Relaxed crystal structures

Sr3Ga2O6 (R-3m), relaxed in HSE06:
{"group": "R-3m", "cell": {"a": 11.499, "c": 14.038}, "sites": [["Sr", "3a", 0, 0, 0], ["Sr", "6c", 0, 0, 0.2424], ["Sr", "9e", 0.5, 0, 0], ["Sr", "9d", 0.5, 0, 0.5], ["Ga", "18h", 0.1552, 0.8448, 0.5659], ["O", "18g", 0.2682, 0, 0.5], ["O", "18h", 0.1105, 0.8895, 0.6789], ["O", "18h", 0.2447, 0.7553, 0.5436]]}
